Relaxed crystal structures

Cu5SeS4 (I4/mmm), relaxed in r2SCAN+rVV10:
{"group": "I4/mmm", "cell": {"a": 3.462, "c": 24.413}, "sites": [["Cu", "2a", 0, 0, 0], ["Cu", "4e", 0, 0, 0.2003], ["Cu", "4e", 0, 0, 0.3965], ["Se", "2b", 0, 0, 0.5], ["S", "4e", 0, 0, 0.102], ["S", "4e", 0, 0, 0.2988]]}

CuS (R-3m), relaxed in r2SCAN+rVV10:
{"group": "R-3m", "cell": {"a": 3.693, "c": 33.693}, "sites": [["S", "6c", 0, 0, 0.0311], ["Cu", "6c", 0, 0, 0.2804], ["S", "6c", 0, 0, 0.2137], ["Cu", "6c", 0, 0, 0.1409]]}

Cu5SeS4 (R-3m), relaxed in r2SCAN+rVV10:
{"group": "R-3m", "cell": {"a": 3.704, "c": 88.082}, "sites": [["Se", "6c", 0, 0, 0.0135], ["Cu", "6c", 0, 0, 0.3091], ["S", "6c", 0, 0, 0.2843], ["Cu", "6c", 0, 0, 0.39], ["S", "6c", 0, 0, 0.4155], ["Cu", "6c", 0, 0, 0.0899], ["S", "6c", 0, 0, 0.1153], ["Cu", "6c", 0, 0, 0.2103], ["S", "6c", 0, 0, 0.1844], ["Cu", "6c", 0, 0, 0.1572]]}

CuS (R-3m), relaxed in r2SCAN+rVV10:
{"group": "R-3m", "cell": {"a": 3.753, "c": 48.955}, "sites": [["S", "6c", 0, 0, 0.0215], ["Cu", "6c", 0, 0, 0.2974], ["S", "6c", 0, 0, 0.2497], ["Cu", "6c", 0, 0, 0.413], ["Cu", "6c", 0, 0, 0.2022], ["S", "6c", 0, 0, 0.4784]]}

Cu5SeS4 (P-3m1), relaxed in r2SCAN+rVV10:
{"group": "P-3m1", "cell": {"a": 3.769, "c": 27.836}, "sites": [["Se", "2c", 0, 0, 0.0427], ["Cu", "2d", "1/3", "2/3", 0.0748], ["S", "2d", "1/3", "2/3", 0.1567], ["Cu", "2d", "2/3", "1/3", 0.148], ["Cu", "2d", "1/3", "2/3", 0.24], ["S", "2c", 0, 0, 0.2636], ["S", "2c", 0, 0, 0.3392], ["Cu", "2d", "2/3", "1/3", 0.3637], ["S", "2d", "2/3", "1/3", 0.4447], ["Cu", "2d", "1/3", "2/3", 0.4662]]}

Cu5SeS4 (P-3m1), relaxed in r2SCAN+rVV10:
{"group": "P-3m1", "cell": {"a": 3.719, "c": 28.834}, "sites": [["Se", "2c", 0, 0, 0.0413], ["Cu", "2d", "1/3", "2/3", 0.0737], ["S", "2d", "1/3", "2/3", 0.1494], ["Cu", "2d", "2/3", "1/3", 0.1727], ["S", "2d", "2/3", "1/3", 0.2533], ["Cu", "2c", 0, 0, 0.2697], ["Cu", "2d", "2/3", "1/3", 0.3364], ["S", "2d", "1/3", "2/3", 0.3609], ["Cu", "2d", "1/3", "2/3", 0.4381], ["S", "2c", 0, 0, 0.4635]]}

Cu5SeS4 (R-3m), relaxed in r2SCAN+rVV10:
{"group": "R-3m", "cell": {"a": 3.768, "c": 83.599}, "sites": [["Se", "6c", 0, 0, 0.0142], ["Cu", "6c", 0, 0, 0.3582], ["S", "6c", 0, 0, 0.3855], ["Cu", "6c", 0, 0, 0.284], ["Cu", "6c", 0, 0, 0.4132], ["S", "6c", 0, 0, 0.0878], ["S", "6c", 0, 0, 0.1129], ["Cu", "6c", 0, 0, 0.2122], ["S", "6c", 0, 0, 0.1851], ["Cu", "6c", 0, 0, 0.1558]]}

Cu5SeS4 (P-3m1), relaxed in r2SCAN+rVV10:
{"group": "P-3m1", "cell": {"a": 3.747, "c": 56.563}, "sites": [["S", "2c", 0, 0, 0.0186], ["Cu", "2d", "1/3", "2/3", 0.0308], ["S", "2d", "1/3", "2/3", 0.0708], ["Cu", "2d", "2/3", "1/3", 0.0812], ["Cu", "2d", "1/3", "2/3", 0.114], ["S", "2d", "2/3", "1/3", 0.1254], ["Cu", "2d", "2/3", "1/3", 0.1645], ["Se", "2c", 0, 0, 0.1799], ["Se", "2c", 0, 0, 0.2222], ["Cu", "2d", "1/3", "2/3", 0.2376], ["S", "2d", "1/3", "2/3", 0.2767], ["Cu", "2d", "2/3", "1/3", 0.2881], ["Cu", "2d", "1/3", "2/3", 0.3208], ["S", "2d", "2/3", "1/3", 0.3313], ["Cu", "2d", "2/3", "1/3", 0.3713], ["S", "2c", 0, 0, 0.3834], ["S", "2c", 0, 0, 0.4207], ["Cu", "2d", "1/3", "2/3", 0.4328], ["S", "2d", "1/3", "2/3", 0.4727], ["Cu", "2d", "2/3", "1/3", 0.4836]]}

Cu5SeS4 (P-1), relaxed in r2SCAN+rVV10:
{"group": "P-1", "cell": {"a": 6.509, "b": 9.903, "c": 11.277, "alpha": 90.02, "beta": 90.08, "gamma": 70.91}, "sites": [["S", "2i", 0, 0.0011, 0.0941], ["Se", "2i", 0.1989, 0.603, 0.0997], ["Se", "2i", 0.4018, 0.1976, 0.0995], ["S", "2i", 0.6007, 0.7997, 0.1004], ["S", "2i", 0.798, 0.4003, 0.1003], ["Cu", "2i", 0.3283, -0.0109, 0.1635], ["Cu", "2i", 0.5476, 0.6001, 0.1648], ["Cu", "2i", 0.7492, 0.1989, 0.1634], ["Cu", "2i", 0.9197, 0.8126, 0.1633], ["Cu", "2i", 0.1196, 0.3999, 0.1664], ["S", "2i", 0.3309, -0.0016, 0.3627], ["S", "2i", 0.5316, 0.5991, 0.3637], ["S", "2i", 0.7325, 0.1991, 0.3625], ["S", "2i", 0.9303, 0.8006, 0.3623], ["S", "2i", 0.131, 0.3988, 0.3646], ["Cu", "2i", 0.6624, -0.0002, 0.4174], ["Cu", "2i", 0.8645, 0.5999, 0.4168], ["Cu", "2i", 0.0651, 0.1975, 0.4184], ["Cu", "2i", 0.2634, 0.7981, 0.4178], ["Cu", "2i", 0.4649, 0.3981, 0.417]]}

Cu5SeS4 (C2/m), relaxed in r2SCAN+rVV10:
{"group": "C2/m", "cell": {"a": 6.493, "b": 18.738, "c": 11.279, "beta": 90.01}, "sites": [["Cu", "4i", 0.1689, 0, 0.0852], ["Cu", "4i", 0.1858, 0, 0.6679], ["Cu", "8j", 0.1481, 0.3998, 0.6628], ["Cu", "8j", 0.1657, 0.1994, 0.0826], ["Cu", "8j", 0.1682, 0.3993, 0.0803], ["Cu", "8j", 0.1766, 0.2065, 0.6634], ["Se", "8j", 0.0006, 0.1012, 0.3952], ["S", "4i", 0.1672, 0, 0.8658], ["S", "4i", 0.497, 0, 0.4059], ["S", "8j", 0.0005, 0.3002, 0.4059], ["S", "8j", 0.1639, 0.3998, 0.8618], ["S", "8j", 0.1675, 0.2006, 0.8624]]}

Cu5SeS4 (C2/m), relaxed in r2SCAN+rVV10:
{"group": "C2/m", "cell": {"a": 6.54, "b": 19.021, "c": 16.399, "beta": 90}, "sites": [["S", "4i", -0.0094, 0, 0.0643], ["S", "8j", -0.0054, 0.2001, 0.0644], ["Se", "8j", -0.0065, 0.3987, 0.0719], ["Cu", "4i", 0.3073, 0, 0.115], ["Cu", "8j", 0.3168, 0.2066, 0.1122], ["Cu", "8j", 0.3448, 0.3996, 0.11], ["S", "4i", 0.3806, 0, 0.2528], ["S", "8j", 0.3737, 0.2003, 0.2522], ["S", "8j", 0.3778, 0.3994, 0.2503], ["Cu", "4i", 0.7163, 0, 0.2513], ["Cu", "8j", 0.7094, 0.1999, 0.2518], ["Cu", "8j", 0.7133, 0.4005, 0.2482], ["Cu", "4i", 0.3459, 0, 0.3925], ["Cu", "8j", 0.3258, 0.2006, 0.3931], ["Cu", "8j", 0.318, 0.3932, 0.3899], ["Se", "4i", -0.0074, 0, 0.4283], ["S", "8j", -0.0042, 0.2012, 0.4358], ["S", "8j", -0.0069, 0.3985, 0.4357]]}

Cu5SeS4 (C2/m), relaxed in r2SCAN+rVV10:
{"group": "C2/m", "cell": {"a": 6.54, "b": 11.33, "c": 27.677, "beta": 89.96}, "sites": [["Se", "4i", -0.0056, 0, 0.0425], ["S", "8j", -0.0049, 0.3332, 0.0381], ["Cu", "4i", 0.346, 0, 0.0654], ["Cu", "8j", 0.3171, 0.3235, 0.066], ["S", "4i", 0.3706, 0, 0.1488], ["S", "8j", 0.3689, 0.3328, 0.1489], ["Cu", "4i", 0.7038, 0, 0.1482], ["Cu", "8j", 0.7032, 0.3335, 0.1483], ["Cu", "4i", 0.3488, 0, 0.2323], ["Cu", "8j", 0.3203, 0.3235, 0.2318], ["Se", "4i", -0.0025, 0, 0.2556], ["S", "8j", -0.002, 0.3333, 0.2595], ["Se", "4i", 0.0028, 0, 0.3408], ["S", "8j", 0.0025, 0.3333, 0.3359], ["Cu", "4i", 0.6501, 0, 0.3633], ["Cu", "8j", 0.6788, 0.3236, 0.3634], ["S", "4i", 0.6674, 0, 0.4445], ["S", "8j", 0.6688, 0.3329, 0.4445], ["Cu", "4i", 0.3346, 0, 0.4659], ["Cu", "8j", 0.3356, 0.3337, 0.4659]]}

CuS (P-3m1), relaxed in r2SCAN+rVV10:
{"group": "P-3m1", "cell": {"a": 3.704, "c": 11.169}, "sites": [["S", "2c", 0, 0, 0.0943], ["Cu", "2d", "1/3", "2/3", 0.158], ["S", "2d", "1/3", "2/3", 0.3596], ["Cu", "2d", "2/3", "1/3", 0.4191]]}

Cu5SeS4 (C2/m), relaxed in r2SCAN+rVV10:
{"group": "C2/m", "cell": {"a": 23.483, "b": 3.749, "c": 17.19, "beta": 114.88}, "sites": [["Cu", "4i", 0.0016, 0, 0.082], ["Cu", "4i", 0.0359, 0, 0.4079], ["Cu", "4i", 0.1699, 0, 0.9983], ["Cu", "4i", 0.1996, 0, 0.3151], ["Cu", "4i", 0.2009, 0, 0.4832], ["Cu", "4i", 0.2369, 0, 0.8112], ["Cu", "4i", 0.3702, 0, 0.407], ["Cu", "4i", 0.399, 0, 0.7166], ["Cu", "4i", 0.4001, 0, 0.8858], ["Cu", "4i", 0.4295, 0, 0.1895], ["Se", "4i", 0.0578, 0, 0.7214], ["Se", "4i", 0.143, 0, 0.6823], ["S", "4i", 0.0892, 0, 0.0371], ["S", "4i", 0.112, 0, 0.3611], ["S", "4i", 0.2615, 0, 0.1165], ["S", "4i", 0.2871, 0, 0.439], ["S", "4i", 0.312, 0, 0.7626], ["S", "4i", 0.3362, 0, 0.078], ["S", "4i", 0.4627, 0, 0.5197], ["S", "4i", 0.4866, 0, 0.8404]]}

CuS (R-3m), relaxed in r2SCAN+rVV10:
{"group": "R-3m", "cell": {"a": 3.692, "c": 51.061}, "sites": [["S", "6c", 0, 0, 0.0205], ["Cu", "6c", 0, 0, 0.3687], ["S", "6c", 0, 0, 0.4122], ["Cu", "6c", 0, 0, 0.2419], ["S", "6c", 0, 0, 0.1968], ["Cu", "6c", 0, 0, 0.1498]]}

Cu5SeS4 (C2/m), relaxed in r2SCAN+rVV10:
{"group": "C2/m", "cell": {"a": 6.474, "b": 18.669, "c": 17.309, "beta": 97.03}, "sites": [["Se", "4i", 0.0246, 0, 0.0686], ["Se", "8j", 0.0226, 0.2003, 0.0687], ["S", "8j", 0.0193, 0.4015, 0.0614], ["Cu", "4i", 0.3884, 0, 0.1116], ["Cu", "8j", 0.3819, 0.1929, 0.1147], ["Cu", "8j", 0.3501, 0.4001, 0.1147], ["S", "4i", 0.414, 0, 0.2405], ["S", "8j", 0.4157, 0.1993, 0.2429], ["S", "8j", 0.4132, 0.3999, 0.2429], ["Cu", "4i", 0.7578, 0, 0.2778], ["Cu", "8j", 0.7603, 0.2007, 0.2779], ["Cu", "8j", 0.7584, 0.4007, 0.2771], ["S", "4i", 0.8039, 0, 0.4119], ["S", "8j", 0.8043, 0.1999, 0.412], ["S", "8j", 0.8044, 0.4, 0.4115], ["Cu", "4i", 0.1495, 0, 0.4484], ["Cu", "8j", 0.1497, 0.1999, 0.4486], ["Cu", "8j", 0.1494, 0.4001, 0.4491]]}
